Relaxed structures: amorphous SiO2/HfO2 with an oxide layer of 50% Mo and 50% Sr

Each slab has the added oxide between SiO2 below and HfO2 above. Learned potentials melted, quenched and relaxed it. DFT then relaxed only its middle, for up to 12 steps.

A slab (Hf24Mo4O112Si24Sr4), relaxed in r2SCAN:
168
Lattice="10.5 0 0 0 10.5 0 0 0 30" pbc="T T F"
O 8.393 4.509 5.121
O 8.244 7.063 5.11
O 7.973 9.884 5.195
O 0.347 5.81 5.332
O 7.394 2.097 5.463
O 5.726 4.216 5.595
O 3.001 4.612 5.625
Si 9.213 5.822 5.647
O 9.852 1.128 5.799
Si 7.237 3.66 5.899
Si 8.248 0.815 5.971
O 0.649 3.451 6.042
Si 8.273 8.459 5.952
Si 1.443 4.853 6.135
O 4.195 2.248 6.232
Si 4.308 3.884 6.319
O 9.821 8.393 6.389
Si 0.405 1.994 6.679
O 1.873 1.411 6.93
O 1.326 9.439 7.199
Si 3.43 1.327 7.319
O 9.158 5.789 7.274
O 7.431 8.527 7.367
O 3.8 10.243 7.424
O 7.784 0.582 7.525
O 7.485 3.846 7.512
O 1.698 5.361 7.666
Si 0.031 8.687 7.791
O 4.382 4.26 7.923
O 3.086 7.684 7.986
Si 2.68 9.255 8.046
O 10.147 2.132 8.074
Si 8.338 4.94 8.37
Si 7.905 9.722 8.406
Si 1.965 6.646 8.605
O 0.535 7.417 8.662
O 9.495 9.501 8.736
O 3.798 1.893 8.791
Si 4.463 3.278 9.264
O 9.487 4.284 9.319
O 7.313 5.758 9.353
Si 9.823 2.713 9.501
O 2.48 9.665 9.585
O 6.967 9.883 9.694
O 8.453 1.982 9.957
O 5.894 2.821 9.97
O 2.296 6.36 10.132
O 3.539 3.92 10.415
O 0.567 2.379 10.477
O 5.904 7.678 10.45
Si 6.608 6.254 10.747
Si 7.249 2.602 10.827
Si 6.153 9.203 10.943
Si 3.054 9.734 11.087
O 4.687 10.024 11.161
O 7.743 4.004 11.436
O 5.413 5.343 11.356
O 2.11 0.425 11.707
Si 2.036 6.907 11.67
Si 0.977 1.585 11.826
Si 3.998 4.693 11.771
O 2.866 8.329 11.834
O 7.692 6.416 11.992
O 7.309 1.64 12.179
O 0.565 7.111 12.172
O 6.971 9.285 12.3
O 10.049 1.001 12.404
O 2.947 5.734 12.419
O 1.611 2.692 12.827
O 4.169 3.495 12.894
Si 8.705 1.604 13.129
Sr 9.166 8.173 13.115
Mo 8.023 4.856 13.15
O 8.978 3.155 13.583
Sr 5.764 0.332 13.713
Si 2.986 2.745 13.715
O 6.639 4.698 14.087
O 9.22 5.737 14.084
O 3.426 1.261 14.235
O 8.297 0.649 14.344
O 4.748 9.065 14.941
O 2.555 3.395 15.128
O 0.281 1.242 15.277
Sr 0.136 4.069 15.458
O 9.404 9.176 15.684
Mo 9.487 0.333 16.125
Hf 2.441 1.301 16.105
O 7.48 6.744 16.232
O 3.547 6.94 16.26
Mo 3.887 8.624 16.374
O 2.367 9.691 16.461
O 8.034 1.148 16.861
O 1.019 5.772 16.907
O 4.02 1.47 17.146
O 7.714 4.09 17.058
Sr 3.437 4.617 17.133
O 1.388 2.627 17.259
Mo 7.385 5.843 17.651
O 4.985 8.919 17.742
O 10.454 0.277 17.758
O 5.685 5.596 18.127
Hf 7.36 2.474 18.3
O 5.332 3.173 18.415
Hf 0.617 6.299 18.643
O 9.018 5.704 18.73
O 7.185 7.501 18.9
O 2.354 0.508 19.007
O 6.24 0.792 18.989
O 9.301 2.479 19.016
O 2.2 7.786 19.03
O 10.059 8.045 18.951
Hf 1.018 9.452 18.966
Hf 0.898 2.06 19.07
Hf 4.258 1.535 19.176
O 0.769 4.402 19.351
Hf 6.303 9.314 19.41
O 3.423 5.32 19.604
O 2.768 2.829 19.687
O 7.378 3.996 19.836
Hf 5.428 4.446 20.081
Hf 9.348 4.102 20.362
Hf 8.584 7.47 20.406
O 4.687 9.138 20.48
Hf 3.577 7.336 20.558
O 7.827 9.316 20.632
O 0.4 10.075 20.671
O 5.058 2.657 20.864
Hf 2.188 4.317 20.923
O 9.993 5.936 20.978
O 5.217 6.298 20.951
O 0.53 2.774 21.065
O 2.02 6.373 21.439
O 7.375 6.853 21.99
O 9.564 8.004 22.215
O 8.951 3.85 22.327
O 3.83 4.355 22.503
O 6.461 0.973 22.613
O 9.168 1.078 22.641
O 6.358 4.42 22.622
O 3.897 7.825 22.628
Hf 10.255 9.885 22.578
O 3.847 0.975 22.663
O 1.076 4.448 22.846
Hf 0.406 6.444 22.829
Hf 5.337 2.701 22.999
Hf 5.443 6.235 23.029
Hf 0.005 2.646 23.106
O 1.148 0.789 23.171
Hf 5.244 9.914 23.342
O 1.169 8.392 23.376
Hf 8.019 7.656 23.701
O 6.043 8.183 23.831
Hf 7.93 4.348 24.024
O 9.322 6.081 24.037
Hf 2.623 4.45 24.149
O 8.758 9.556 24.14
Hf 7.798 1.035 24.177
Hf 2.723 1.171 24.31
Hf 2.864 7.797 24.286
O 3.97 2.772 24.539
O 6.691 2.787 24.507
O 6.892 6.022 24.526
O 4.049 6.063 24.548
O 1.594 6.206 24.59
O 9.166 2.705 24.659
O 1.493 2.78 24.711
O 3.424 9.752 24.734
O 6.181 0.092 24.917

A slab (Hf24Mo4O112Si24Sr4), relaxed in r2SCAN:
168
Lattice="10.5 0 0 0 10.5 0 0 0 30" pbc="T T F"
O 4.413 2.258 5.292
O 3.94 5.146 5.342
O 2.058 3.404 5.481
O 4.41 7.723 5.596
O 5.436 10.142 5.683
O 2.868 0.084 5.752
Si 3.628 3.621 5.826
O 1.858 6.798 5.751
O 9.622 7.086 5.8
Si 4.308 0.776 6.04
O 0.536 1.276 5.989
O 7.02 7.79 5.957
Si 3.434 6.524 6.078
Si 5.616 8.594 6.247
O 0.703 9.109 6.17
O 10.113 3.799 6.321
Si 0.883 2.815 6.41
O 7.891 5.193 6.43
Si 0.564 7.515 6.428
Si 1.424 10.497 6.489
Si 8.194 6.815 6.551
O 8.135 2.381 7.142
Si 8.693 3.921 7.095
O 3.928 3.719 7.414
O 4.317 1.161 7.632
O 3.536 6.479 7.688
O 1.507 2.741 7.926
O 5.439 8.671 7.864
O 0.491 7.145 8.024
O 1.609 0.13 8.111
O 8.406 7.182 8.132
O 6.822 0.281 8.16
Si 7.302 1.797 8.426
Si 4.563 2.6 8.369
O 6.127 2.892 8.467
O 8.848 4.271 8.655
Si 1.221 1.483 8.913
Si 6.03 9.64 9.014
O 10.121 1.408 9.084
Si 9.74 7.282 9.07
Si 4.052 6.389 9.19
O 5.54 5.739 9.406
O 4.056 2.698 9.888
O 9.822 8.669 9.928
O 4.804 10.213 9.937
O 7.82 1.715 9.971
O 2.934 5.529 9.972
O 4.168 7.761 10.046
O 7.025 8.856 9.983
Si 8.897 4.577 10.229
O 9.644 6.046 10.204
O 1.794 1.685 10.406
Si 9.344 1.702 10.456
O 7.396 4.543 10.857
Si 6.105 5.534 10.933
O 9.656 3.257 10.977
Si 4.283 9.068 10.97
Si 3.115 2.374 11.16
O 9.767 0.475 11.48
Si 6.949 8.402 11.538
Si 9.761 9.272 11.459
Si 3.127 5.315 11.572
O 6.801 6.82 11.618
O 2.53 3.81 11.823
O 4.768 5.202 11.828
O 2.915 9.205 11.752
O 5.51 8.99 12.104
O 0.506 8.643 12.24
O 8.343 8.89 12.161
O 2.403 6.58 12.317
O 3.539 1.474 12.363
Si 2.012 8.167 12.692
Sr 0.805 2.151 13.276
O 6.91 0.95 13.712
Sr 4.35 10.484 14.139
O 2.36 8.542 14.17
O 0.706 4.313 14.301
O 9.889 6.834 14.262
O 8.993 9.812 14.779
O 9.307 2.026 14.895
Mo 7.998 0.664 15.037
O 2.167 1.073 14.962
Mo 10.315 5.508 15.241
O 6.427 10 15.787
O 8.89 4.592 15.938
O 2.934 3.5 16.077
O 4.301 8.332 16.159
O 7.049 7.428 16.29
Mo 2.557 1.911 16.515
Sr 1.81 8.399 16.472
O 0.819 6.105 16.623
O 4.072 0.946 16.816
Mo 5.892 8.589 16.82
O 7.901 1.402 16.876
Hf 9.446 2.753 16.887
O 0.666 1.704 17.015
Sr 7.683 5.829 18.155
O 9.844 4.312 18.301
O 6.05 9.795 18.376
O 5.604 4.598 18.539
O 5.567 7.364 18.463
O 2.289 9.951 18.503
O 2.549 1.977 18.608
O 2.44 7.214 18.625
O 9.682 7.178 18.628
O 9.464 9.96 18.628
O 2.476 4.686 18.679
O 5.929 1.802 18.846
O 9.369 1.937 18.802
Hf 0.73 5.86 18.917
Hf 4.209 0.685 18.964
Hf 7.691 0.672 19.004
Hf 0.63 0.593 19.058
Hf 4.127 5.807 19.085
Hf 9.409 8.449 20.142
Hf 2.434 3.331 20.232
Hf 5.95 3.367 20.162
Hf 9.417 3.392 20.244
O 7.718 4.375 20.161
Hf 5.994 8.438 20.209
Hf 2.416 8.539 20.176
O 4.22 9.645 20.255
O 7.633 9.688 20.365
O 0.665 4.476 20.477
O 0.682 9.646 20.471
O 0.751 1.896 20.607
O 4.088 1.885 20.626
O 4.161 4.444 20.599
O 0.756 7.127 20.634
O 7.64 7.206 20.578
O 7.718 1.882 20.67
O 4.196 7.136 20.666
O 2.434 3.046 22.308
O 5.936 3.043 22.305
O 9.436 3.043 22.306
O 2.434 8.296 22.315
O 5.934 8.294 22.31
O 9.44 8.293 22.313
O 2.437 0.518 22.505
O 5.938 0.518 22.503
O 9.441 0.517 22.505
O 2.437 5.77 22.508
O 5.936 5.769 22.506
O 9.438 5.768 22.506
Hf 0.688 1.633 22.792
Hf 4.187 1.633 22.791
Hf 7.69 1.631 22.79
Hf 0.687 6.884 22.799
Hf 4.186 6.884 22.798
Hf 7.688 6.882 22.797
Hf 2.436 4.296 23.894
Hf 5.936 4.294 23.891
Hf 9.437 4.294 23.892
Hf 2.437 9.549 23.898
Hf 5.938 9.547 23.894
Hf 9.439 9.546 23.896
O 0.69 0.193 24.321
O 4.186 0.195 24.318
O 7.689 0.195 24.317
O 0.684 3.001 24.264
O 4.189 3.002 24.261
O 7.687 3.002 24.259
O 0.687 5.441 24.322
O 4.186 5.442 24.321
O 7.687 5.442 24.319
O 0.685 8.251 24.274
O 4.192 8.253 24.27
O 7.685 8.254 24.265

A slab (Hf24Mo4O112Si24Sr4), relaxed in r2SCAN:
168
Lattice="10.5 0 0 0 10.5 0 0 0 30" pbc="T T F"
O 0.461 9.756 5.207
O 0.655 1.933 5.313
O 9.621 7.134 5.403
O 3.019 0.403 5.64
O 9.746 4.379 5.707
Si 1.363 0.512 5.817
Si 9.87 8.713 5.901
O 8.379 9.39 5.891
Si 10.28 2.947 6.298
O 5.738 10.232 6.32
Si 9.252 5.818 6.351
Si 4.124 10.233 6.698
O 8.962 2.128 6.836
O 7.651 5.815 6.756
O 4.944 6.432 6.834
O 3.642 8.702 6.758
Si 7.14 9.61 6.948
O 2.16 6.698 7.297
O 1.25 0.537 7.433
O 0.056 8.493 7.354
Si 6.43 6.566 7.548
Si 3.674 7.267 7.469
O 0.745 3.134 7.613
O 6.796 8.162 7.612
O 10.139 5.967 7.707
Si 0.728 7.141 7.949
O 7.773 0.113 8.061
O 4.055 0.388 8.191
Si 8.644 1.46 8.288
Si 0.999 1.764 8.47
O 10.074 1.287 9.081
O 6.143 5.999 9.07
O 3.961 7.389 9.064
O 2.248 1.918 9.431
O 7.85 2.352 9.362
O 1.024 7.344 9.508
Si 3.46 0.855 9.661
Si 4.891 6.458 9.985
O 4.128 5.073 10.373
O 4.514 1.729 10.517
O 1.286 4.365 10.45
O 2.816 10.165 10.57
Si 8.248 2.516 10.937
O 9.057 3.928 11.029
Si 2.726 4.79 11.144
Si 1.055 7.116 11.094
O 7.778 8.45 11.139
O 5.271 7.499 11.221
O 5.809 10.313 11.37
Si 10.469 4.558 11.463
O 10.296 6.178 11.509
O 9.225 1.437 11.645
O 6.81 2.386 11.647
Si 6.232 8.79 11.577
O 2.398 6.332 11.66
Si 5.506 1.419 11.77
O 1.065 8.544 11.782
Si 2.104 9.781 12.011
O 2.957 3.698 12.306
O 1.046 0.454 12.498
Si 8.23 8.503 12.736
Si 9.96 0.626 12.829
O 0.443 3.96 12.9
O 9.226 9.697 12.961
O 3.219 9.406 13.093
O 6.607 8.632 13.195
O 4.958 1.694 13.261
O 8.814 7.22 13.457
Si 1.905 3.621 13.57
O 5.374 4.606 13.575
Sr 4.398 7.369 13.927
O 9.699 1.268 14.286
O 7.261 2.284 14.442
O 8.45 4.69 14.353
O 2.427 5.018 14.356
O 1.929 2.404 14.553
Mo 5.734 3.309 14.646
Sr 3.533 0.519 14.919
Mo 9.085 6.14 14.943
Si 8.463 1.569 15.323
O 0.243 5.685 15.441
O 2.364 7.582 15.577
O 10.128 8.343 15.748
O 4.377 2.734 15.785
O 7.787 0.243 15.975
Mo 2.227 5.76 16.026
O 5.687 8.373 16.039
O 6.296 4.23 16.057
O 8.088 6.472 16.332
O 9.087 2.523 16.416
O 4.072 5.71 16.411
O 1.692 10.139 16.351
Sr 0.873 2.096 16.82
Mo 0.966 8.579 16.783
O 1.926 4.362 17.099
O 4.721 0.045 17.316
Hf 6.557 9.88 17.257
Hf 5.364 7.053 17.479
O 1.346 6.74 17.572
Hf 4.738 3.706 17.657
Sr 8.245 4.302 17.651
O 6.25 2.692 18.317
O 6.047 5.372 18.419
O 3.856 7.701 18.444
O 0.259 9.028 18.356
O 6.763 8.197 18.482
O 3.51 2.148 18.688
O 10.36 4.226 18.844
O 10.317 1.328 18.93
O 3.442 4.685 19.062
O 6.603 0.226 19.209
Hf 1.509 5.318 19.19
Hf 4.248 0.204 19.28
O 2.483 9.731 19.802
Hf 0.224 10.258 20.037
O 7.986 3.892 20.114
Hf 6.753 2.18 20.233
Hf 10.195 2.829 20.35
Hf 6.574 5.374 20.391
Hf 3.419 7.942 20.386
O 8.922 9.489 20.407
Hf 3.41 3.143 20.485
Hf 7.129 8.736 20.455
O 5.02 9.245 20.519
O 1.741 6.742 20.615
O 5.311 3.82 20.662
O 1.528 3.918 20.675
O 7.945 6.812 20.74
O 4.808 1.436 20.846
O 1.242 1.362 20.943
O 8.57 1.57 20.933
O 5.007 6.631 20.903
O 3.221 2.74 22.519
O 6.723 2.741 22.52
O 10.224 2.739 22.522
O 3.225 7.99 22.517
O 6.727 7.992 22.517
O 10.227 7.991 22.516
O 3.224 0.213 22.712
O 6.726 0.215 22.714
O 10.224 0.212 22.716
O 3.225 5.464 22.715
O 6.722 5.463 22.714
O 10.221 5.463 22.716
Hf 1.473 1.327 23.004
Hf 4.975 1.328 23.002
Hf 8.475 1.328 23.005
Hf 1.473 6.577 23
Hf 4.974 6.579 23.001
Hf 8.472 6.577 23.002
Hf 3.223 3.991 24.104
Hf 6.721 3.991 24.104
Hf 10.223 3.991 24.106
Hf 3.224 9.241 24.102
Hf 6.725 9.242 24.102
Hf 10.224 9.239 24.103
O 1.474 2.695 24.477
O 4.973 2.695 24.474
O 8.475 2.696 24.477
O 1.473 5.137 24.527
O 4.973 5.137 24.529
O 8.47 5.137 24.53
O 1.473 7.945 24.471
O 4.976 7.947 24.472
O 8.474 7.946 24.473
O 1.474 10.386 24.529
O 4.973 10.387 24.526
O 8.473 10.388 24.531

A slab (Hf24Mo4O112Si24Sr4), relaxed in r2SCAN:
168
Lattice="10.5 0 0 0 10.5 0 0 0 30" pbc="T T F"
O 3.448 8.718 5.316
O 6.03 9.548 5.446
O 0.634 7.739 5.471
O 8.596 8.468 5.805
O 4.009 0.845 5.912
Si 2.166 7.961 6.042
Si 4.506 9.771 6.027
O 7.993 0.663 6.077
O 9.42 3.087 6.196
Si 7.485 9.611 6.219
O 9.349 5.873 6.288
O 2.666 6.396 6.268
O 3.148 3.468 6.38
Si 9.773 7.464 6.36
O 10.472 0.589 6.462
Si 9.185 1.55 6.756
Si 3.411 1.947 6.975
Si 9.834 4.478 7.001
Si 2.521 4.906 6.976
O 0.948 4.583 7.15
O 1.863 9.152 7.156
Si 1.078 0.036 7.518
O 2.069 1.305 7.633
O 4.611 9.432 7.625
O 7.209 9.273 7.782
O 10.144 7.732 7.937
O 4.399 2.02 8.273
O 3.348 5.159 8.334
O 8.902 1.745 8.356
O 9.188 4.302 8.49
Si 5.838 8.989 8.58
O 0.243 10.16 8.858
O 5.655 7.423 8.968
Si 8.575 3.042 9.314
Si 10.345 8.669 9.303
O 7.007 2.851 9.697
Si 3.873 1.895 9.864
Si 3.407 4.896 9.912
O 5.667 9.692 10.007
O 1.161 8.118 10.084
O 2.603 0.94 10.304
O 3.347 3.353 10.28
O 7.503 5.768 10.328
Si 6.046 6.503 10.283
O 9.167 8.989 10.373
O 2.038 5.478 10.54
O 4.814 5.471 10.476
O 5.13 1.53 10.795
O 9.1 3.563 10.799
O 7.797 0.702 10.958
Si 6.693 1.878 10.996
O 3.603 8.347 11.068
O 10.425 0.78 11.216
Si 8.602 5.042 11.317
Si 5.111 8.876 11.287
Si 2.025 8.398 11.429
O 9.985 5.894 11.505
O 6.012 7.547 11.54
Si 9.087 10.292 11.457
Si 1.513 0.808 11.555
Si 1.088 5.739 11.808
O 1.797 9.813 12.167
O 6.784 2.597 12.442
O 1.617 7.16 12.405
O 5.285 9.864 12.543
O 1.871 1.981 12.609
O 7.883 4.93 12.784
O 1.216 4.571 12.921
O 8.953 9.788 12.938
Si 7.011 3.732 13.567
Si 1.712 3.17 13.714
O 5.651 4.105 14.318
Mo 4.871 9.951 14.333
O 3.094 3.551 14.471
O 4.144 1.025 14.603
O 8.132 3.308 14.68
O 3.829 8.6 14.687
O 0.602 2.899 14.816
Sr 9.908 5.161 14.786
Sr 4.149 6.003 15.044
O 1.724 6.695 14.986
Sr 8.788 9.424 15.233
O 6.337 9.829 15.216
O 7.999 6.957 15.336
O 1.087 9.61 15.472
Hf 4.44 2.802 15.82
Mo 1.494 8.018 16.12
O 6.349 2.222 16.295
O 8.963 1.256 16.398
Mo 8.063 2.747 16.546
Sr 1 1.419 16.699
O 6.91 4.98 16.67
O 5.503 7.444 16.722
O 10.408 7.49 16.748
O 9.383 4.079 16.828
Mo 7.173 6.706 16.883
O 4.072 4.374 17.022
O 3.602 1.466 17.139
O 2.884 7.948 17.233
O 8.057 8.316 17.618
O 7.881 2.895 18.416
O 8.293 6.059 18.543
O 0.29 2.788 18.648
O 0.321 9.47 18.595
O 5.678 9.698 18.636
Hf 4.524 7.917 18.689
O 0.293 5.99 18.811
O 5.748 6.143 18.784
Hf 9.659 7.798 18.787
Hf 4.309 0.755 18.909
Hf 9.462 4.314 18.916
O 5.225 2.635 18.997
Hf 4.369 4.559 19.02
O 3.297 6.435 19.43
O 3.269 9.331 19.467
O 2.536 1.131 19.731
O 2.665 4.088 19.988
O 7.893 0.85 20.195
Hf 1.429 9.775 20.2
Hf 1.295 2.564 20.304
Hf 6.854 2.559 20.256
Hf 1.583 5.937 20.305
Hf 7.02 6.154 20.329
O 8.194 8.003 20.304
Hf 6.902 9.67 20.307
O 8.061 4.331 20.457
O 0.587 7.84 20.66
O 5.563 7.883 20.675
O 0.284 0.847 20.843
O 5.412 0.8 20.767
O 0.213 4.365 20.779
O 5.538 4.488 20.767
O 1.446 2.629 22.411
O 6.696 2.619 22.412
O 1.449 6.117 22.406
O 6.698 6.121 22.409
O 1.448 9.62 22.41
O 6.699 9.615 22.411
O 4.171 2.619 22.605
O 9.419 2.623 22.602
O 4.173 6.118 22.602
O 9.422 6.121 22.599
O 4.173 9.618 22.602
O 9.424 9.624 22.605
Hf 0.037 0.874 22.895
Hf 5.287 0.868 22.896
Hf 0.039 4.372 22.892
Hf 5.288 4.37 22.895
Hf 0.04 7.87 22.89
Hf 5.291 7.868 22.895
Hf 2.703 2.62 23.994
Hf 7.953 2.621 23.995
Hf 2.704 6.118 23.991
Hf 7.956 6.119 23.992
Hf 2.704 9.617 23.993
Hf 7.954 9.618 23.994
O 1.41 0.876 24.364
O 3.85 0.867 24.418
O 6.66 0.869 24.365
O 9.101 0.872 24.42
O 1.411 4.376 24.368
O 3.853 4.369 24.419
O 6.662 4.373 24.365
O 9.103 4.371 24.418
O 1.412 7.869 24.362
O 3.853 7.868 24.419
O 6.663 7.87 24.369
O 9.104 7.869 24.415

A slab (Hf24Mo4O112Si24Sr4), relaxed in r2SCAN:
168
Lattice="10.5 0 0 0 10.5 0 0 0 30" pbc="T T F"
O 6.463 9.793 5.348
O 0.962 0.732 5.402
O 8.982 10.395 5.409
O 3.79 0.089 5.63
O 9.45 2.54 5.65
O 8.366 7.775 5.586
O 7.145 3.904 5.729
Si 7.912 9.303 5.927
Si 9.97 1.032 6.009
O 9.337 5.275 5.959
O 4.889 5.607 6.032
O 4.597 8.189 6.076
Si 5.062 9.721 6.186
Si 2.286 0.317 6.266
O 4.737 3.018 6.272
Si 8.681 3.822 6.297
Si 5.747 4.28 6.464
Si 9.066 6.73 6.641
Si 4.341 6.861 6.937
O 0.046 7.358 6.971
O 1.889 9.407 6.977
O 2.49 1.681 7.139
O 2.732 6.909 7.283
Si 3.699 2.698 7.462
Si 1.471 7.931 7.535
O 9.979 0.842 7.625
O 7.829 9.237 7.561
O 5.452 10.163 7.725
O 8.748 3.639 7.917
O 8.011 6.479 7.901
O 3.157 4.156 8.002
O 6.177 4.528 8.015
O 5.326 6.929 8.247
O 0.675 4.201 8.641
Si 6.609 5.971 8.621
Si 6.807 9.943 8.615
O 4.516 2.015 8.681
O 1.304 8.046 9.14
Si 10.036 0.565 9.238
O 6.846 1.05 9.225
Si 9.776 3.608 9.187
Si 2.259 3.986 9.399
O 1.013 0.032 9.791
Si 5.62 2.063 9.823
O 6.233 8.92 9.813
O 8.934 10.056 9.848
O 9.757 2.087 9.867
O 6.611 5.891 10.203
Si 1.836 9.174 10.178
O 3.473 9.283 10.181
O 1.999 2.737 10.323
O 5.628 3.626 10.339
O 9.258 4.642 10.348
O 3.309 4.868 10.42
Si 4.947 5.237 10.739
O 4.504 6.912 10.747
Si 4.819 8.466 10.652
Sr 8.264 7.855 10.773
O 5.284 1.265 11.213
O 1.409 8.602 11.644
Si 9.546 4.935 11.931
O 10.216 6.493 11.985
O 5.31 8.861 12.153
Sr 9.095 1.152 12.417
O 5.312 5.062 12.359
O 8.03 5.223 12.542
Si 0.224 7.977 12.546
Sr 2.292 3.179 12.612
O 10.307 3.754 12.648
Si 5.569 1.721 12.747
O 6.887 2.799 12.722
O 9.48 8.961 12.667
Si 6.675 4.411 12.897
O 6.367 0.403 13.389
O 4.328 2.263 13.518
Si 5.759 9.397 13.589
O 0.97 7.686 14.012
O 0.712 1.31 14.135
O 4.273 9.591 14.429
O 6.52 4.629 14.548
O 6.666 8.46 14.479
O 2.151 5.142 14.674
O 8.669 1.17 15.231
Mo 1.789 6.677 15.275
Mo 10.364 1.338 15.695
O 3.3 7.473 15.892
Mo 6.973 5.393 16.105
O 8.434 6.275 16.063
Sr 8.215 9.034 16.187
Mo 4.136 9.234 16.191
O 0.267 2.863 16.574
O 0.654 6.606 16.587
O 0.137 10.271 16.6
O 5.774 6.572 16.671
O 5.671 10.023 16.742
O 2.9 10.221 16.671
O 6.972 4.151 17.39
O 4.267 8.497 18.294
O 1.719 4.923 18.444
O 9.551 8.405 18.42
O 1.614 1.419 18.51
O 6.882 1.418 18.493
O 9.608 1.411 18.512
O 9.682 4.938 18.506
O 1.566 8.428 18.514
O 6.842 8.518 18.499
O 4.397 1.489 18.55
O 4.652 4.948 18.613
Hf 0.491 3.179 18.682
Hf 5.537 6.868 18.738
Hf 5.654 3.086 18.801
Hf 0.5 6.65 18.761
Hf 0.458 10.193 18.754
Hf 5.733 10.276 18.865
O 7.191 6.446 19.811
Hf 2.993 1.444 20.018
Hf 8.316 1.446 19.987
Hf 3.071 4.914 19.988
Hf 8.312 8.425 19.974
Hf 2.968 8.467 20.008
O 7.186 3.334 20.085
Hf 8.481 4.909 20.066
O 1.937 3.208 20.23
O 1.931 6.655 20.25
O 1.899 10.19 20.285
O 7.2 10.197 20.296
O 9.739 3.167 20.448
O 4.446 6.828 20.436
O 4.432 10.132 20.448
O 9.701 10.136 20.426
O 4.464 3.175 20.487
O 9.702 6.707 20.464
O 3.304 1.441 22.143
O 8.557 1.447 22.129
O 3.304 4.931 22.15
O 8.557 4.943 22.129
O 3.307 8.429 22.142
O 8.559 8.441 22.126
O 0.582 1.443 22.338
O 5.827 1.443 22.326
O 0.582 4.941 22.341
O 5.829 4.941 22.332
O 0.585 8.444 22.333
O 5.831 8.439 22.323
Hf 4.71 3.191 22.628
Hf 9.966 3.193 22.621
Hf 4.712 6.689 22.628
Hf 9.968 6.693 22.617
Hf 4.714 10.189 22.62
Hf 9.969 10.193 22.618
Hf 2.049 1.439 23.729
Hf 7.298 1.444 23.711
Hf 2.047 4.938 23.734
Hf 7.301 4.944 23.714
Hf 2.049 8.438 23.727
Hf 7.3 8.443 23.709
O 3.34 3.183 24.107
O 6.149 3.193 24.148
O 8.588 3.197 24.086
O 3.34 6.688 24.102
O 6.149 6.696 24.148
O 8.589 6.697 24.081
O 3.341 10.184 24.09
O 6.149 10.193 24.141
O 8.588 10.194 24.079
O 0.897 3.19 24.158
O 0.897 6.693 24.154
O 0.898 10.191 24.155
